Relaxed point defects in Zn2Ge5N8 (P-42m)

Each is one defect in a periodic cell, named by the atoms that it adds and removes. Nearby atoms may have rearranged, and its site needn't be the most stable one. Unless it was free, the lattice is the bulk crystal's, which may come from another functional.

One N vacancy (Ge25N39Zn10, charge -3), loosely relaxed in r2SCAN:
74
Lattice="8.76 4.38 0 4.38 -8.76 0 4.38 0 -9.0143" pbc="T T T"
Ge 6.596 -2.189 -8.984
Ge 15.336 -2.145 -8.977
Ge 10.956 2.205 -9.004
Ge 10.775 -6.794 -8.903
N 11.975 -5.579 -7.928
N 7.565 -5.463 -7.865
N 9.933 -3.266 -7.898
N 5.484 -3.227 -7.892
N 14.263 -3.24 -7.901
N 7.676 -1.204 -7.882
N 12.005 -1.138 -7.9
N 9.911 1.132 -7.909
N 11.999 3.267 -7.876
Ge 8.885 -6.671 -6.969
Ge 6.469 0.118 -6.992
Ge 10.971 -4.43 -6.866
Ge 8.734 2.171 -6.865
Ge 6.541 -4.368 -6.826
Ge 15.321 -4.353 -6.805
Ge 8.764 -2.237 -6.846
Ge 13.143 -2.187 -6.837
Ge 10.938 -0.011 -6.85
Ge 13.142 2.21 -6.808
N 9.868 -5.431 -5.758
N 7.68 -3.316 -5.754
N 12.072 -3.306 -5.789
N 9.849 -1.107 -5.778
N 14.18 -1.06 -5.75
N 7.715 1.063 -5.775
N 12.028 1.071 -5.779
N 9.82 3.289 -5.79
N 7.602 -7.661 -5.722
N 5.464 -1.131 -5.736
Zn 4.384 0.014 -4.551
Zn 6.596 2.186 -4.553
Zn 6.558 -6.554 -4.484
Zn 8.783 -4.4 -4.524
Zn 13.145 -4.378 -4.511
Zn 4.363 -4.349 -4.488
Zn 6.573 -2.181 -4.509
Zn 10.966 -2.203 -4.516
Zn 8.75 -0.011 -4.531
Zn 10.932 2.202 -4.514
N 3.297 -1.084 -3.254
N 5.5 1.08 -3.269
N 5.434 -7.685 -3.224
N 7.706 -5.438 -3.247
N 12.075 -5.45 -3.221
N 5.467 -3.286 -3.239
N 9.858 -3.299 -3.23
N 7.703 -1.081 -3.23
N 12.047 -1.08 -3.239
N 9.83 1.079 -3.236
Ge 8.772 -6.573 -2.189
Ge 6.576 -4.395 -2.163
Ge 10.97 -4.363 -2.154
Ge 4.383 -2.181 -2.184
Ge 8.775 -2.191 -2.167
Ge 2.221 0.026 -2.17
Ge 6.582 0.009 -2.184
Ge 10.95 0.005 -2.171
Ge 8.776 2.203 -2.158
Ge 4.403 -6.538 -2.142
N 3.289 1.143 -1.181
N 5.536 -5.497 -1.144
N 9.915 -5.511 -1.126
N 3.242 -3.239 -1.133
N 7.642 -3.24 -1.123
N 12.003 -3.212 -1.094
N 1.162 -1.132 -1.109
N 5.539 -1.14 -1.13
N 9.893 -1.125 -1.119
N 7.63 1.148 -1.115
Ge 6.578 -2.205 -0.002

One N vacancy (Ge25N39Zn10, charge +1), loosely relaxed in r2SCAN:
74
Lattice="8.76 4.38 0 4.38 -8.76 0 4.38 0 -9.0143" pbc="T T T"
Ge 10.963 -2.181 -9.013
Ge 10.944 2.182 -9.002
N 9.903 -7.625 -7.901
N 7.622 -5.523 -7.906
N 12.013 -5.517 -7.897
N 14.289 -3.258 -7.888
N 5.507 -3.233 -7.892
N 9.896 -3.236 -7.908
N 7.618 -1.134 -7.899
N 12.014 -1.132 -7.896
N 9.897 1.126 -7.891
N 12.008 3.242 -7.895
Ge 8.761 -6.568 -6.859
Ge 6.567 -4.384 -6.853
Ge 10.954 -4.367 -6.864
Ge 8.76 -2.189 -6.852
Ge 15.343 -4.383 -6.832
Ge 13.144 -2.195 -6.847
Ge 6.572 0 -6.849
Ge 10.962 -0.002 -6.836
Ge 8.776 2.198 -6.848
Ge 13.141 2.194 -6.829
N 7.715 -7.682 -5.752
N 9.83 -5.449 -5.789
N 7.676 -3.301 -5.792
N 12.057 -3.302 -5.782
N 9.841 -1.081 -5.782
N 14.223 -1.086 -5.783
N 7.687 1.076 -5.777
N 12.068 1.082 -5.765
N 9.848 3.303 -5.764
N 5.464 -1.053 -5.748
Zn 11.016 -6.495 -4.604
Zn 6.555 -6.577 -4.509
Zn 4.388 -4.393 -4.505
Zn 8.738 -4.374 -4.513
Zn 13.125 -4.381 -4.509
Zn 6.575 -2.206 -4.51
Zn 10.949 -2.189 -4.508
Zn 4.425 0.04 -4.464
Zn 8.775 -0.007 -4.51
Zn 10.973 2.206 -4.498
N 7.673 -1.07 -3.252
N 5.445 -7.699 -3.239
N 7.685 -5.48 -3.246
N 12.014 -5.496 -3.244
N 5.471 -3.316 -3.233
N 9.821 -3.296 -3.244
N 12.063 -1.086 -3.233
N 3.352 -1.04 -3.232
N 9.852 1.084 -3.243
Ge 4.375 -6.58 -2.166
Ge 8.756 -6.612 -2.186
Ge 6.579 -4.391 -2.158
Ge 10.925 -4.375 -2.176
Ge 4.39 -2.207 -2.164
Ge 8.753 -2.18 -2.163
Ge 2.179 -0.007 -2.168
Ge 6.537 -0.007 -2.185
Ge 10.956 -0.005 -2.169
Ge 8.759 2.175 -2.179
N 9.884 -5.555 -1.141
N 5.522 -5.531 -1.119
N 11.995 -3.264 -1.123
N 3.24 -3.241 -1.12
N 7.63 -3.244 -1.115
N 1.124 -1.146 -1.129
N 5.511 -1.142 -1.12
N 9.894 -1.132 -1.114
N 3.244 1.112 -1.12
N 7.589 1.128 -1.145
Ge 6.582 -6.571 -0.001
Ge 2.185 -2.189 -0.001
Ge 10.948 -2.2 -0.004

One N vacancy (Ge25N39Zn10, charge -1), loosely relaxed in r2SCAN:
74
Lattice="8.76 4.38 0 4.38 -8.76 0 4.38 0 -9.0143" pbc="T T T"
Ge 10.95 -2.204 -9.005
Ge 10.966 2.194 -9.005
Ge 10.74 -6.77 -8.756
N 11.953 -5.607 -7.878
N 7.495 -5.389 -7.947
N 9.94 -3.291 -7.885
N 5.482 -3.21 -7.902
N 14.256 -3.229 -7.915
N 7.746 -1.264 -7.921
N 12.006 -1.141 -7.891
N 9.925 1.137 -7.885
N 12.02 3.284 -7.919
Ge 8.797 -6.425 -7.063
Ge 6.694 0.034 -7.034
Ge 15.357 -4.328 -6.871
Ge 10.987 -4.41 -6.829
Ge 6.503 -4.341 -6.822
Ge 8.799 -2.268 -6.817
Ge 13.138 -2.191 -6.834
Ge 4.398 -2.127 -6.846
Ge 10.966 -0.002 -6.832
Ge 8.781 2.189 -6.835
N 7.746 -7.599 -5.885
N 9.837 -5.447 -5.775
N 12.079 -3.311 -5.768
N 9.861 -1.102 -5.767
N 14.197 -1.08 -5.752
N 5.521 -1.019 -5.836
N 7.724 1.072 -5.764
N 12.08 1.105 -5.783
N 9.872 3.335 -5.8
N 7.67 -3.326 -5.744
Zn 4.412 0.062 -4.575
Zn 6.61 -6.571 -4.528
Zn 4.374 -4.364 -4.491
Zn 8.741 -4.431 -4.487
Zn 13.151 -4.394 -4.502
Zn 6.555 -2.166 -4.523
Zn 10.956 -2.216 -4.496
Zn 8.759 -0.018 -4.511
Zn 6.553 2.165 -4.519
Zn 10.962 2.218 -4.517
N 5.468 -7.691 -3.252
N 3.332 -1.053 -3.267
N 9.842 1.097 -3.254
N 7.674 -5.479 -3.196
N 12.057 -5.461 -3.227
N 5.478 -3.318 -3.219
N 9.831 -3.321 -3.233
N 7.667 -1.075 -3.241
N 12.059 -1.094 -3.245
N 5.432 1.092 -3.199
Ge 4.39 -6.575 -2.165
Ge 10.938 -4.389 -2.151
Ge 4.393 -2.185 -2.188
Ge 8.73 -2.207 -2.185
Ge 2.209 0.006 -2.169
Ge 6.563 0.008 -2.165
Ge 10.945 -0.004 -2.198
Ge 8.769 2.193 -2.163
Ge 8.706 -6.589 -2.086
Ge 6.548 -4.437 -2.109
N 3.248 -3.255 -1.162
N 9.857 -1.124 -1.162
N 5.505 -5.586 -1.074
N 9.89 -5.521 -1.089
N 7.619 -3.259 -1.109
N 11.989 -3.231 -1.1
N 1.16 -1.14 -1.107
N 5.525 -1.143 -1.115
N 7.631 1.137 -1.116
N 3.174 1.118 -1.049
Ge 2.231 -2.221 -0.001
Ge 10.904 -2.141 -0.018

One N vacancy (Ge25N39Zn10, charge -2, atomic moments summing to 0.7 μB), loosely relaxed in r2SCAN:
74
Lattice="8.76 4.38 0 4.38 -8.76 0 4.38 0 -9.0143" pbc="T T T"
Ge 6.605 -2.205 -8.999
Ge 10.953 -2.205 -9.011
Ge 15.312 -2.143 -9.002
Ge 10.961 2.2 -9.005
Ge 10.756 -6.778 -8.842
N 11.955 -5.601 -7.903
N 7.531 -5.429 -7.898
N 9.935 -3.279 -7.891
N 5.485 -3.219 -7.895
N 14.259 -3.236 -7.907
N 7.711 -1.234 -7.898
N 12.005 -1.141 -7.896
N 9.917 1.135 -7.898
N 12.009 3.275 -7.897
Ge 8.84 -6.55 -7.02
Ge 6.586 0.072 -7.016
Ge 6.521 -4.356 -6.82
Ge 10.973 -4.423 -6.846
Ge 15.339 -4.342 -6.837
Ge 8.782 -2.253 -6.83
Ge 13.14 -2.19 -6.835
Ge 4.392 -2.146 -6.828
Ge 10.952 -0.006 -6.842
Ge 8.755 2.176 -6.849
N 7.671 -7.629 -5.799
N 9.847 -5.439 -5.763
N 12.073 -3.312 -5.781
N 5.496 -1.074 -5.785
N 9.856 -1.105 -5.773
N 7.721 1.064 -5.766
N 12.054 1.09 -5.783
N 9.842 3.311 -5.797
N 7.675 -3.322 -5.747
N 14.186 -1.071 -5.749
Zn 4.403 0.043 -4.565
Zn 6.582 -6.567 -4.504
Zn 4.367 -4.354 -4.49
Zn 8.759 -4.417 -4.502
Zn 13.146 -4.387 -4.507
Zn 6.564 -2.172 -4.515
Zn 10.961 -2.21 -4.507
Zn 8.758 -0.015 -4.519
Zn 6.572 2.174 -4.537
Zn 10.948 2.212 -4.517
N 3.317 -1.066 -3.265
N 5.449 -7.69 -3.238
N 7.688 -5.46 -3.22
N 12.066 -5.456 -3.224
N 5.471 -3.299 -3.231
N 9.845 -3.309 -3.231
N 7.688 -1.078 -3.234
N 12.052 -1.086 -3.244
N 5.469 1.087 -3.234
N 9.839 1.089 -3.245
Ge 4.395 -6.556 -2.156
Ge 10.955 -4.376 -2.153
Ge 4.388 -2.18 -2.187
Ge 8.754 -2.199 -2.174
Ge 2.217 0.016 -2.171
Ge 6.575 0.009 -2.174
Ge 10.949 0.002 -2.183
Ge 8.775 2.2 -2.161
Ge 8.741 -6.581 -2.139
Ge 6.561 -4.413 -2.138
N 5.518 -5.536 -1.113
N 9.903 -5.515 -1.108
N 3.247 -3.246 -1.147
N 7.631 -3.249 -1.116
N 11.996 -3.221 -1.097
N 1.163 -1.135 -1.108
N 5.533 -1.14 -1.123
N 9.877 -1.124 -1.138
N 3.237 1.13 -1.119
N 7.633 1.143 -1.115

One Ge vacancy (Ge24N40Zn10, charge -4), loosely relaxed in r2SCAN:
74
Lattice="8.76 4.38 0 4.38 -8.76 0 4.38 0 -9.0143" pbc="T T T"
Ge 6.579 -2.194 -8.989
Ge 10.964 -2.193 -8.994
Ge 10.93 2.194 -9.002
Ge 10.878 -6.636 -8.944
Ge 15.402 -2.122 -8.931
N 9.896 -7.812 -8.047
N 7.627 -5.334 -8.03
N 12.001 -5.53 -7.919
N 5.487 -3.204 -7.883
N 9.942 -3.24 -7.877
N 14.276 -3.233 -7.917
N 7.661 -1.177 -7.884
N 12.017 -1.111 -7.903
N 9.882 1.109 -7.906
N 11.953 3.239 -7.883
Ge 6.624 -4.407 -6.898
Ge 6.517 0.028 -6.907
Ge 8.711 2.16 -6.853
Ge 10.954 -4.422 -6.789
Ge 15.327 -4.341 -6.786
Ge 8.773 -2.224 -6.837
Ge 13.192 -2.158 -6.85
Ge 10.951 0.002 -6.84
Ge 13.13 2.227 -6.845
N 7.674 -3.291 -5.766
N 12.126 -3.244 -5.795
N 5.466 -1.085 -5.771
N 9.86 -1.092 -5.766
N 14.222 -1.019 -5.777
N 7.677 1.023 -5.784
N 12.047 1.094 -5.771
N 9.775 3.243 -5.792
N 7.52 -7.769 -5.651
N 9.998 -5.366 -5.651
Zn 8.779 -4.431 -4.57
Zn 4.364 0.059 -4.571
Zn 6.574 -6.566 -4.539
Zn 10.944 -6.572 -4.549
Zn 4.379 -4.368 -4.508
Zn 13.138 -4.377 -4.521
Zn 6.563 -2.19 -4.524
Zn 10.977 -2.228 -4.511
Zn 8.755 -0.015 -4.515
Zn 10.931 2.226 -4.512
N 5.432 -7.68 -3.208
N 12.081 -5.456 -3.203
N 7.68 -5.436 -3.241
N 5.465 -3.302 -3.224
N 9.83 -3.299 -3.229
N 3.315 -1.081 -3.232
N 7.674 -1.084 -3.234
N 12.067 -1.074 -3.228
N 5.47 1.074 -3.241
N 9.834 1.066 -3.238
Ge 8.753 -6.566 -2.191
Ge 6.572 -4.398 -2.151
Ge 10.953 -4.366 -2.159
Ge 4.377 -2.185 -2.169
Ge 8.771 -2.192 -2.163
Ge 2.202 0.016 -2.168
Ge 6.565 0.004 -2.174
Ge 10.942 -0.014 -2.151
Ge 8.767 2.19 -2.16
Ge 4.376 -6.574 -2.134
N 5.526 -5.526 -1.113
N 9.894 -5.52 -1.129
N 3.239 -3.234 -1.135
N 7.621 -3.238 -1.119
N 11.978 -3.224 -1.109
N 1.166 -1.165 -1.139
N 5.53 -1.144 -1.116
N 9.883 -1.144 -1.128
N 7.613 1.138 -1.114
N 3.255 1.158 -1.149

One Ge vacancy (Ge24N40Zn10, charge -3, atomic moments summing to 0.7 μB), loosely relaxed in r2SCAN:
74
Lattice="8.76 4.38 0 4.38 -8.76 0 4.38 0 -9.0143" pbc="T T T"
Ge 10.891 -6.617 -8.965
Ge 6.573 -2.197 -8.994
Ge 10.964 -2.189 -9.006
Ge 10.938 2.195 -9.005
Ge 15.4 -2.132 -8.932
N 9.896 -7.728 -7.962
N 7.637 -5.373 -7.988
N 12.007 -5.53 -7.925
N 5.489 -3.21 -7.884
N 9.929 -3.238 -7.89
N 14.273 -3.239 -7.916
N 7.652 -1.169 -7.89
N 12.014 -1.119 -7.903
N 9.885 1.114 -7.911
N 11.965 3.245 -7.887
Ge 6.611 -4.408 -6.893
Ge 13.183 -2.167 -6.853
Ge 6.535 0.015 -6.884
Ge 8.725 2.164 -6.857
Ge 10.97 -4.401 -6.833
Ge 15.331 -4.342 -6.796
Ge 8.767 -2.216 -6.84
Ge 10.952 0.001 -6.846
Ge 13.128 2.22 -6.843
N 7.676 -3.296 -5.77
N 12.108 -3.261 -5.795
N 5.465 -1.087 -5.77
N 9.855 -1.089 -5.772
N 14.21 -1.03 -5.778
N 7.683 1.034 -5.783
N 12.044 1.092 -5.774
N 9.784 3.253 -5.794
N 7.517 -7.769 -5.643
N 10.021 -5.359 -5.645
Zn 8.762 -4.435 -4.567
Zn 4.365 0.051 -4.564
Zn 6.56 -6.564 -4.534
Zn 4.374 -4.366 -4.509
Zn 13.146 -4.377 -4.522
Zn 6.565 -2.193 -4.521
Zn 10.972 -2.214 -4.513
Zn 8.759 -0.013 -4.511
Zn 6.579 2.172 -4.529
Zn 10.933 2.222 -4.513
N 5.432 -7.68 -3.214
N 12.078 -5.456 -3.216
N 7.678 -5.445 -3.241
N 5.461 -3.302 -3.227
N 9.832 -3.312 -3.245
N 3.312 -1.083 -3.232
N 7.678 -1.085 -3.235
N 12.062 -1.074 -3.232
N 5.468 1.071 -3.239
N 9.835 1.074 -3.234
Ge 8.754 -6.568 -2.185
Ge 6.569 -4.394 -2.16
Ge 10.955 -4.368 -2.16
Ge 4.375 -2.188 -2.167
Ge 8.771 -2.198 -2.169
Ge 2.199 0.012 -2.176
Ge 6.569 0.001 -2.171
Ge 10.94 -0.013 -2.154
Ge 8.767 2.194 -2.158
Ge 4.371 -6.572 -2.144
N 5.521 -5.523 -1.119
N 9.895 -5.519 -1.129
N 3.236 -3.239 -1.129
N 7.622 -3.243 -1.123
N 11.985 -3.23 -1.109
N 9.894 -1.157 -1.129
N 1.154 -1.143 -1.121
N 5.525 -1.142 -1.118
N 7.619 1.139 -1.115
N 3.246 1.153 -1.143

One interstitial N atom (Ge25N41Zn10, charge +1, atomic moments summing to 1.5 μB), loosely relaxed in r2SCAN:
76
Lattice="8.76 4.38 0 4.38 -8.76 0 4.38 0 -9.0143" pbc="T T T"
Ge 15.359 -2.166 -9.005
N 9.955 -7.571 -7.917
N 7.653 -5.501 -7.881
N 12.033 -5.441 -7.913
N 5.532 -3.251 -7.899
N 9.888 -3.25 -7.896
N 14.309 -3.219 -7.891
N 7.622 -1.149 -7.896
N 11.974 -1.142 -7.908
N 9.869 1.168 -7.936
N 11.996 3.232 -7.941
Ge 6.828 0.218 -6.968
Ge 12.935 1.955 -6.992
Ge 15.394 -4.338 -6.858
Ge 13.137 -2.177 -6.857
Ge 10.829 -0.066 -6.884
Ge 8.853 2.327 -6.873
Ge 8.814 -6.533 -6.841
Ge 6.571 -4.4 -6.832
Ge 10.97 -4.349 -6.838
Ge 8.741 -2.229 -6.841
N 7.743 -7.654 -5.793
N 9.876 -5.436 -5.767
N 7.657 -3.31 -5.772
N 12.075 -3.277 -5.772
N 9.769 -1.115 -5.773
N 14.202 -1.065 -5.779
N 11.923 0.962 -5.812
N 7.834 1.227 -5.796
N 9.92 3.383 -5.776
N 4.972 -1.473 -5.578
N 5.953 -0.657 -5.547
Zn 6.56 -6.546 -4.519
Zn 8.795 -4.37 -4.499
Zn 13.163 -4.354 -4.505
Zn 10.956 -2.17 -4.506
Zn 8.77 0.035 -4.496
Zn 13.11 0.023 -4.517
Zn 6.609 2.207 -4.503
Zn 10.956 2.204 -4.51
Zn 6.723 -2.292 -4.358
Zn 4.26 0.142 -4.365
N 7.68 -5.437 -3.253
N 5.465 -7.65 -3.229
N 12.08 -5.43 -3.235
N 5.436 -3.29 -3.227
N 9.85 -3.274 -3.227
N 3.268 -1.057 -3.194
N 7.728 -1.05 -3.192
N 12.053 -1.052 -3.229
N 5.484 1.119 -3.209
N 9.85 1.104 -3.226
Ge 4.38 -6.539 -2.172
Ge 8.761 -6.528 -2.169
Ge 6.569 -4.363 -2.179
Ge 10.971 -4.348 -2.173
Ge 10.951 0.024 -2.155
Ge 8.763 2.212 -2.171
Ge 4.367 -2.166 -2.15
Ge 8.793 -2.173 -2.129
Ge 2.168 0.037 -2.134
Ge 6.581 0.009 -2.149
N 5.509 -5.472 -1.125
N 9.886 -5.464 -1.133
N 3.235 -3.217 -1.096
N 7.627 -3.239 -1.126
N 12.024 -3.221 -1.11
N 1.107 -1.1 -1.099
N 5.515 -1.126 -1.11
N 9.913 -1.11 -1.085
N 3.25 1.178 -1.111
N 7.63 1.157 -1.117
Ge 6.533 2.209 -0.052
Ge 6.598 -6.481 -0.025
Ge 2.16 -2.157 -0.009
Ge 6.563 -2.205 -0.01

One interstitial N atom (Ge25N41Zn10, charge +3), loosely relaxed in r2SCAN:
76
Lattice="8.76 4.38 0 4.38 -8.76 0 4.38 0 -9.0143" pbc="T T T"
Ge 6.648 -2.262 -8.909
N 4.638 -0.244 -8.78
N 9.777 -7.981 -8.031
N 12.359 3.372 -8.039
N 11.89 -5.629 -7.912
N 7.614 -5.537 -7.923
N 5.548 -3.301 -7.856
N 9.894 -3.256 -7.913
N 14.253 -3.235 -7.938
N 7.691 -1.16 -7.858
N 12.016 -1.132 -7.908
N 10.025 1.245 -7.906
Ge 8.685 -6.595 -6.855
Ge 10.922 -4.405 -6.879
Ge 15.317 -4.3 -6.872
Ge 10.986 0.01 -6.866
Ge 8.773 2.196 -6.908
Ge 6.598 -4.427 -6.799
Ge 4.486 -2.251 -6.766
Ge 8.819 -2.216 -6.804
Ge 13.119 -2.196 -6.846
Ge 6.661 -0.089 -6.761
N 9.881 3.312 -5.871
N 7.675 -7.704 -5.766
N 9.83 -5.549 -5.844
N 7.706 -3.323 -5.762
N 12.041 -3.34 -5.807
N 14.207 -1.105 -5.758
N 9.861 -1.031 -5.781
N 7.703 1.106 -5.809
N 12.058 1.121 -5.788
N 5.489 -1.09 -5.709
Zn 6.553 -6.57 -4.481
Zn 4.381 -4.357 -4.509
Zn 8.755 -4.437 -4.518
Zn 13.151 -4.379 -4.55
Zn 6.611 -2.224 -4.463
Zn 10.948 -2.184 -4.534
Zn 4.365 -0.006 -4.468
Zn 8.779 0.03 -4.496
Zn 6.565 2.172 -4.513
Zn 10.947 2.227 -4.526
N 12.053 -5.426 -3.258
N 9.803 -3.287 -3.296
N 7.687 -1.048 -3.252
N 12.017 -1.028 -3.273
N 5.417 -7.683 -3.227
N 7.669 -5.474 -3.221
N 5.44 -3.289 -3.221
N 3.233 -1.071 -3.18
N 5.46 1.082 -3.23
N 9.835 1.182 -3.215
Ge 8.774 -6.556 -2.168
Ge 6.562 -4.369 -2.166
Ge 10.91 -4.329 -2.228
Ge 8.739 -2.181 -2.195
Ge 13.081 -2.14 -2.216
Ge 6.562 -0.012 -2.171
Ge 10.908 0.027 -2.183
Ge 2.186 0.073 -2.166
Ge 8.686 2.204 -2.188
Ge 4.378 -2.171 -2.148
N 11.914 -3.161 -1.194
N 5.468 -5.516 -1.134
N 9.908 -5.471 -1.129
N 3.192 -3.205 -1.14
N 7.625 -3.243 -1.124
N 5.508 -1.12 -1.1
N 9.835 -1.086 -1.143
N 3.27 1.122 -1.102
N 7.647 1.123 -1.12
N 1.027 -1.02 -0.768
Ge 6.526 -6.598 -0.086
Ge 6.613 2.227 -0.085
Ge 6.576 -2.188 -0.005
Ge 10.884 -2.138 -0.044

One interstitial N atom (Ge25N41Zn10, charge -1), loosely relaxed in r2SCAN:
76
Lattice="8.76 4.38 0 4.38 -8.76 0 4.38 0 -9.0143" pbc="T T T"
N 9.918 -7.604 -7.955
N 12.053 -5.533 -7.961
N 14.255 -3.237 -7.964
N 11.971 3.193 -7.955
N 7.645 -5.494 -7.934
N 5.523 -3.255 -7.903
N 9.965 -3.216 -7.917
N 7.627 -1.157 -7.916
N 12.053 -1.108 -7.895
N 9.896 1.059 -7.943
Ge 8.919 -6.409 -6.894
Ge 15.162 -4.53 -6.929
Ge 6.61 -4.368 -6.858
Ge 11.098 -4.312 -6.892
Ge 8.794 -2.19 -6.867
Ge 13.218 -2.147 -6.856
Ge 6.522 -0.034 -6.885
Ge 8.694 2.065 -6.904
Ge 13.114 2.176 -6.872
Ge 10.969 -0.009 -6.846
N 10.019 -5.32 -5.823
N 7.724 -3.3 -5.793
N 12.167 -3.248 -5.789
N 5.443 -1.117 -5.816
N 9.863 -1.09 -5.782
N 14.267 -1.04 -5.782
N 7.625 1 -5.803
N 12.06 1.079 -5.778
N 9.698 3.141 -5.836
N 7.147 -8.204 -5.48
N 8.205 -7.18 -5.453
Zn 10.944 -6.576 -4.54
Zn 6.536 -6.508 -4.454
Zn 4.396 -4.365 -4.509
Zn 8.803 -4.417 -4.537
Zn 13.212 -4.394 -4.531
Zn 6.588 -2.205 -4.53
Zn 10.989 -2.206 -4.521
Zn 4.468 -0.076 -4.465
Zn 8.768 -0.006 -4.525
Zn 10.958 2.248 -4.537
N 12.091 -5.471 -3.252
N 7.714 -1.109 -3.257
N 9.859 1.076 -3.261
N 5.45 -7.684 -3.19
N 7.713 -5.412 -3.198
N 5.482 -3.297 -3.232
N 9.882 -3.318 -3.25
N 3.329 -1.117 -3.188
N 12.085 -1.081 -3.245
N 5.531 1.062 -3.206
Ge 4.391 -6.569 -2.154
Ge 8.791 -6.579 -2.201
Ge 6.601 -4.358 -2.151
Ge 10.988 -4.398 -2.176
Ge 8.806 -2.207 -2.186
Ge 2.212 -0.008 -2.174
Ge 6.62 -0.024 -2.176
Ge 10.968 0 -2.188
Ge 8.784 2.181 -2.184
Ge 4.404 -2.206 -2.139
N 5.526 -5.494 -1.121
N 9.927 -5.538 -1.135
N 3.264 -3.277 -1.108
N 12.022 -3.253 -1.116
N 7.665 -3.227 -1.112
N 1.152 -1.15 -1.12
N 5.554 -1.139 -1.119
N 9.927 -1.141 -1.136
N 3.279 1.13 -1.143
N 7.684 1.092 -1.125
Ge 6.603 -6.566 -0.052
Ge 2.197 -2.216 -0.013
Ge 6.629 -2.154 -0.007
Ge 10.98 -2.196 -0.009
Ge 6.575 2.119 -0.046

One interstitial N atom (Ge25N41Zn10, charge -3), relaxed in r2SCAN:
76
Lattice="8.76 4.38 0 4.38 -8.76 0 4.38 0 -9.0143" pbc="T T T"
Ge 6.567 -2.153 -8.967
Ge 15.458 -2.191 -8.976
Ge 10.846 -6.586 -8.916
N 11.975 -5.433 -7.977
N 14.266 1.023 -8.008
N 9.917 1.115 -8.021
N 11.974 3.19 -8.031
N 9.882 -3.211 -7.907
N 14.343 -3.215 -7.898
N 11.981 -1.139 -7.92
N 7.69 -5.5 -7.836
N 7.563 -1.123 -7.784
N 9.888 -7.64 -7.732
Ge 13.038 2.051 -7
Ge 8.848 2.291 -7.013
Ge 15.436 -4.376 -6.896
Ge 10.952 -4.348 -6.857
Ge 13.152 -2.179 -6.879
Ge 10.855 -0.043 -6.883
Ge 6.568 -4.373 -6.845
Ge 8.72 -2.211 -6.832
Ge 8.794 -6.538 -6.74
Ge 6.555 -0.009 -6.503
N 5.21 -1.291 -5.933
N 7.913 1.258 -5.936
N 9.918 3.355 -5.864
N 7.657 -3.318 -5.751
N 12.081 -3.28 -5.793
N 9.807 -1.125 -5.774
N 14.21 -1.072 -5.784
N 11.969 1.001 -5.843
N 7.691 -7.662 -5.747
N 9.876 -5.4 -5.72
Zn 13.171 -4.407 -4.563
Zn 10.951 2.194 -4.565
Zn 6.581 -6.555 -4.491
Zn 10.925 -2.197 -4.492
Zn 6.554 -2.108 -4.491
Zn 4.454 0.006 -4.488
N 6.551 -0.009 -4.496
Zn 8.686 -0.021 -4.5
Zn 13.111 0.032 -4.539
Zn 6.594 2.102 -4.492
Zn 8.75 -4.358 -4.44
N 5.458 -7.681 -3.257
N 12.13 -5.479 -3.254
N 3.262 -1.056 -3.25
N 9.888 1.056 -3.262
N 7.581 -5.371 -3.185
N 9.927 -3.372 -3.18
N 5.397 -3.278 -3.237
N 12.061 -1.078 -3.244
N 7.916 -1.291 -3.072
N 5.227 1.293 -3.062
Ge 6.573 -0.007 -2.508
Ge 4.387 -6.571 -2.188
Ge 11.029 -4.44 -2.151
Ge 4.344 -2.146 -2.18
Ge 2.191 0.025 -2.157
Ge 8.816 2.158 -2.2
Ge 6.483 -4.324 -2.123
Ge 10.959 -0.004 -2.148
Ge 8.633 -6.432 -2.028
Ge 8.868 -2.32 -2.014
N 7.623 1.09 -1.275
N 5.537 -1.099 -1.226
N 5.449 -5.516 -1.084
N 12.083 -3.272 -1.105
N 3.237 -3.21 -1.1
N 1.144 -1.134 -1.116
N 9.887 -5.421 -1.039
N 7.608 -3.321 -1.015
N 10.007 -1.179 -1.046
N 3.137 1.179 -1.035
Ge 6.539 -2.147 -0.054
Ge 6.582 2.118 -0.142

One interstitial N atom (Ge25N41Zn10, charge +2, atomic moments summing to 0.8 μB), loosely relaxed in r2SCAN:
76
Lattice="8.76 4.38 0 4.38 -8.76 0 4.38 0 -9.0143" pbc="T T T"
N 4.763 -0.382 -8.254
N 9.685 -7.83 -7.858
N 11.872 -5.641 -7.91
N 7.599 -5.51 -7.916
N 9.882 -3.255 -7.939
N 5.511 -3.224 -7.903
N 14.252 -3.226 -7.917
N 7.628 -1.129 -7.912
N 12.007 -1.116 -7.931
N 10.025 1.262 -7.909
N 12.207 3.464 -7.862
Ge 6.559 -4.37 -6.858
Ge 10.913 -4.39 -6.887
Ge 8.772 -2.202 -6.874
Ge 13.112 -2.168 -6.864
Ge 10.976 0.014 -6.877
Ge 8.764 2.198 -6.898
Ge 8.651 -6.523 -6.786
Ge 15.273 -4.269 -6.788
Ge 4.471 -2.232 -6.737
Ge 6.641 -0.081 -6.749
N 9.827 -5.49 -5.808
N 7.687 -3.304 -5.795
N 12.038 -3.319 -5.83
N 9.842 -1.058 -5.831
N 14.201 -1.065 -5.795
N 7.699 1.101 -5.801
N 12.058 1.094 -5.781
N 9.845 3.307 -5.831
N 7.65 -7.654 -5.71
N 5.502 -1.094 -5.68
Zn 10.94 -6.571 -4.519
Zn 6.532 -6.509 -4.476
Zn 4.379 -4.383 -4.496
Zn 8.744 -4.388 -4.508
Zn 13.12 -4.366 -4.547
Zn 10.936 -2.184 -4.546
Zn 4.399 0.023 -4.482
Zn 8.769 -0.026 -4.526
Zn 10.947 2.199 -4.527
Zn 6.611 -2.234 -4.446
N 5.438 -7.674 -3.275
N 12.049 -5.447 -3.285
N 9.831 -3.289 -3.267
N 3.317 -1.089 -3.278
N 12.038 -1.082 -3.26
N 9.848 1.069 -3.295
N 7.682 -5.455 -3.208
N 5.454 -3.319 -3.214
N 7.688 -1.064 -3.229
N 5.47 1.1 -3.218
Ge 2.203 0.002 -2.262
Ge 8.763 2.183 -2.269
Ge 8.766 -6.562 -2.153
Ge 10.947 -4.359 -2.216
Ge 4.375 -2.185 -2.168
Ge 8.756 -2.188 -2.174
Ge 13.109 -2.194 -2.208
Ge 6.573 0.005 -2.162
Ge 10.944 0.013 -2.188
Ge 6.564 -4.384 -2.143
N 9.923 3.22 -1.25
N 5.469 -5.542 -1.124
N 9.911 -5.472 -1.117
N 11.999 -3.252 -1.119
N 3.227 -3.233 -1.127
N 7.628 -3.248 -1.11
N 5.509 -1.121 -1.117
N 9.886 -1.12 -1.137
N 3.235 1.091 -1.135
N 7.674 1.161 -1.142
Ge 6.513 -6.637 -0.079
Ge 6.639 2.246 -0.078
Ge 2.17 -2.165 -0.024
Ge 6.568 -2.182 -0.016
Ge 10.924 -2.173 -0.031
